Relaxed structures from a DFT study of the reaction SiH4(g) → SiH3* + H* (dissociative adsorption) at the two atoms of one dimer (bare Ge and bare Ge) on clean Si(001)-2×1, with its top layer of Ge

They can include metastable forms and reference structures, such as a clean host or a free molecule. Learned potentials proposed many of the starting structures, and made any amorphous part.

A slab (Ge16H36Si97), relaxed in r2SCAN+rVV10 with the first 64 atoms held:
149
Lattice="15.3748 0 0 0 15.3748 0 0 0 25" pbc="T T F"
H 1.922 0.789 6
H 5.766 0.789 6
H 9.609 0.789 6
H 13.453 0.789 6
H 1.922 3.055 6
H 5.766 3.055 6
H 9.609 3.055 6
H 13.453 3.055 6
H 1.922 4.633 6
H 5.766 4.633 6
H 9.609 4.633 6
H 13.453 4.633 6
H 1.922 6.899 6
H 5.766 6.899 6
H 9.609 6.899 6
H 13.453 6.899 6
H 1.922 8.476 6
H 5.766 8.476 6
H 9.609 8.476 6
H 13.453 8.476 6
H 1.922 10.742 6
H 5.766 10.742 6
H 9.609 10.742 6
H 13.453 10.742 6
H 1.922 12.32 6
H 5.766 12.32 6
H 9.609 12.32 6
H 13.453 12.32 6
H 1.922 14.586 6
H 5.766 14.586 6
H 9.609 14.586 6
H 13.453 14.586 6
Si 1.922 1.922 6.968
Si 5.766 1.922 6.968
Si 9.609 1.922 6.968
Si 13.453 1.922 6.968
Si 1.922 5.766 6.968
Si 5.766 5.766 6.968
Si 9.609 5.766 6.968
Si 13.453 5.766 6.968
Si 1.922 9.609 6.968
Si 5.766 9.609 6.968
Si 9.609 9.609 6.968
Si 13.453 9.609 6.968
Si 1.922 13.453 6.968
Si 5.766 13.453 6.968
Si 9.609 13.453 6.968
Si 13.453 13.453 6.968
Si 0 1.922 8.327
Si 3.844 1.922 8.327
Si 7.687 1.922 8.327
Si 11.531 1.922 8.327
Si 0 5.766 8.327
Si 3.844 5.766 8.327
Si 7.687 5.766 8.327
Si 11.531 5.766 8.327
Si 0 9.609 8.327
Si 3.844 9.609 8.327
Si 7.687 9.609 8.327
Si 11.531 9.609 8.327
Si 0 13.453 8.327
Si 3.844 13.453 8.327
Si 7.687 13.453 8.327
Si 11.531 13.453 8.327
Si 3.896 0 9.685
Si 7.675 0 9.684
Si 11.581 0 9.685
Si 15.361 0 9.684
Si 3.858 3.844 9.684
Si 7.639 3.844 9.685
Si 11.546 3.842 9.681
Si 15.323 3.844 9.684
Si 3.895 7.687 9.684
Si 7.674 7.687 9.683
Si 11.582 7.687 9.683
Si 15.361 7.687 9.684
Si 3.857 11.532 9.684
Si 7.638 11.531 9.685
Si 11.544 11.532 9.683
Si 15.322 11.531 9.684
Si 1.945 0.001 10.963
Si 1.899 3.845 10.963
Si 9.591 3.84 10.962
Si 1.945 7.688 10.963
Si 9.632 7.686 10.961
Si 1.898 11.533 10.962
Si 9.589 11.529 10.965
Si 9.631 15.373 10.967
Si 5.792 0.001 11.121
Si 13.477 0 11.12
Si 5.742 3.844 11.119
Si 13.427 3.843 11.119
Si 5.791 7.688 11.119
Si 13.477 7.688 11.118
Si 5.741 11.532 11.119
Si 13.425 11.531 11.119
Si 1.921 1.923 12.299
Si 9.609 1.92 12.304
Si 1.921 5.766 12.301
Si 9.609 5.761 12.29
Si 1.919 9.611 12.298
Si 9.605 9.608 12.297
Si 1.921 13.454 12.3
Si 9.608 13.45 12.303
Si 5.767 1.923 12.516
Si 13.451 1.922 12.515
Si 5.768 5.766 12.515
Si 13.446 5.766 12.513
Si 5.766 9.61 12.514
Si 13.444 9.609 12.513
Si 5.766 13.453 12.517
Si 13.449 13.453 12.517
Si 3.77 1.796 13.792
Si 11.457 1.794 13.797
Si 0.072 2.05 13.791
Si 7.76 2.052 13.799
Si 0.069 5.634 13.789
Si 7.775 5.638 13.771
Si 3.772 5.897 13.794
Si 11.451 5.903 13.79
Si 3.769 9.487 13.789
Si 11.449 9.473 13.794
Si 0.066 9.741 13.787
Si 7.768 9.739 13.78
Si 0.071 13.323 13.792
Si 7.76 13.323 13.798
Si 3.77 13.585 13.792
Si 11.454 13.58 13.797
Ge 0.933 -0.001 14.602
Ge 8.622 0.001 14.607
Ge 2.909 3.847 14.604
Ge 10.597 3.849 14.595
Ge 0.924 7.689 14.592
Ge 2.907 11.535 14.602
Ge 10.591 11.527 14.6
Ge 8.575 7.687 14.678
Ge 3.316 0.003 15.406
Ge 11.004 0 15.409
Ge 0.525 3.844 15.405
Ge 8.217 3.856 15.395
Ge 3.3 7.694 15.395
Ge 11.008 7.686 15.425
Ge 0.524 11.53 15.405
Ge 8.21 11.522 15.401
H 7.777 7.763 16.503
H 5.968 6.179 16.814
Si 6.778 7.201 17.505
H 5.967 8.354 17.949
H 7.581 6.626 18.605

A slab (Ge16H36Si97), relaxed in r2SCAN+rVV10 with the first 64 atoms held:
149
Lattice="15.3748 0 0 0 15.3748 0 0 0 25" pbc="T T F"
H 1.922 0.789 6
H 5.766 0.789 6
H 9.609 0.789 6
H 13.453 0.789 6
H 1.922 3.055 6
H 5.766 3.055 6
H 9.609 3.055 6
H 13.453 3.055 6
H 1.922 4.633 6
H 5.766 4.633 6
H 9.609 4.633 6
H 13.453 4.633 6
H 1.922 6.899 6
H 5.766 6.899 6
H 9.609 6.899 6
H 13.453 6.899 6
H 1.922 8.476 6
H 5.766 8.476 6
H 9.609 8.476 6
H 13.453 8.476 6
H 1.922 10.742 6
H 5.766 10.742 6
H 9.609 10.742 6
H 13.453 10.742 6
H 1.922 12.32 6
H 5.766 12.32 6
H 9.609 12.32 6
H 13.453 12.32 6
H 1.922 14.586 6
H 5.766 14.586 6
H 9.609 14.586 6
H 13.453 14.586 6
Si 1.922 1.922 6.968
Si 5.766 1.922 6.968
Si 9.609 1.922 6.968
Si 13.453 1.922 6.968
Si 1.922 5.766 6.968
Si 5.766 5.766 6.968
Si 9.609 5.766 6.968
Si 13.453 5.766 6.968
Si 1.922 9.609 6.968
Si 5.766 9.609 6.968
Si 9.609 9.609 6.968
Si 13.453 9.609 6.968
Si 1.922 13.453 6.968
Si 5.766 13.453 6.968
Si 9.609 13.453 6.968
Si 13.453 13.453 6.968
Si 0 1.922 8.327
Si 3.844 1.922 8.327
Si 7.687 1.922 8.327
Si 11.531 1.922 8.327
Si 0 5.766 8.327
Si 3.844 5.766 8.327
Si 7.687 5.766 8.327
Si 11.531 5.766 8.327
Si 0 9.609 8.327
Si 3.844 9.609 8.327
Si 7.687 9.609 8.327
Si 11.531 9.609 8.327
Si 0 13.453 8.327
Si 3.844 13.453 8.327
Si 7.687 13.453 8.327
Si 11.531 13.453 8.327
Si 3.895 0 9.684
Si 7.675 0 9.684
Si 11.581 0 9.685
Si 15.36 0 9.685
Si 3.857 3.843 9.683
Si 7.638 3.844 9.684
Si 11.546 3.842 9.682
Si 15.322 3.844 9.685
Si 3.895 7.687 9.683
Si 7.674 7.687 9.682
Si 11.582 7.687 9.684
Si 15.361 7.687 9.685
Si 3.857 11.531 9.683
Si 7.638 11.531 9.684
Si 11.546 11.533 9.681
Si 15.323 11.531 9.685
Si 1.945 0 10.963
Si 9.631 -0.001 10.966
Si 1.898 3.844 10.964
Si 9.591 3.843 10.961
Si 1.946 7.687 10.963
Si 9.632 7.688 10.961
Si 1.898 11.531 10.963
Si 9.591 11.533 10.961
Si 5.791 0 11.117
Si 13.476 0 11.122
Si 5.74 3.843 11.117
Si 13.426 3.845 11.121
Si 5.791 7.687 11.116
Si 13.476 7.688 11.121
Si 5.741 11.531 11.117
Si 13.427 11.531 11.121
Si 1.92 1.922 12.301
Si 9.608 1.923 12.3
Si 1.919 5.766 12.301
Si 9.606 5.763 12.293
Si 1.92 9.609 12.301
Si 9.607 9.613 12.291
Si 1.92 13.453 12.299
Si 9.607 13.451 12.303
Si 5.765 1.92 12.512
Si 13.449 1.924 12.517
Si 5.767 5.765 12.511
Si 13.445 5.766 12.518
Si 5.767 9.609 12.51
Si 13.445 9.609 12.518
Si 5.765 13.453 12.513
Si 13.449 13.452 12.518
Si 3.772 1.794 13.79
Si 11.452 1.798 13.797
Si 7.757 2.049 13.792
Si 0.071 2.05 13.793
Si 0.07 5.636 13.793
Si 7.769 5.63 13.772
Si 3.773 5.896 13.789
Si 11.446 5.901 13.795
Si 3.774 9.481 13.789
Si 11.447 9.479 13.794
Si 0.07 9.736 13.792
Si 7.77 9.74 13.768
Si 0.072 13.322 13.793
Si 7.756 13.321 13.796
Si 3.77 13.585 13.789
Si 11.453 13.581 13.799
Ge 0.933 -0.001 14.601
Ge 2.913 3.845 14.599
Ge 10.583 3.849 14.603
Ge 0.932 7.686 14.605
Ge 2.915 11.532 14.6
Ge 10.583 11.53 14.604
Ge 8.619 15.373 14.605
Ge 8.565 7.686 14.672
Ge 3.316 0.001 15.403
Ge 11.001 0.003 15.407
Ge 0.529 3.843 15.406
Ge 8.198 3.849 15.397
Ge 3.321 7.688 15.402
Ge 10.997 7.691 15.418
Ge 0.532 11.529 15.404
Ge 8.197 11.519 15.397
H 7.526 7.714 16.364
Si 7.941 7.675 17.833
H 8.725 6.442 18.036
H 8.726 8.896 18.1
H 6.664 7.656 18.581
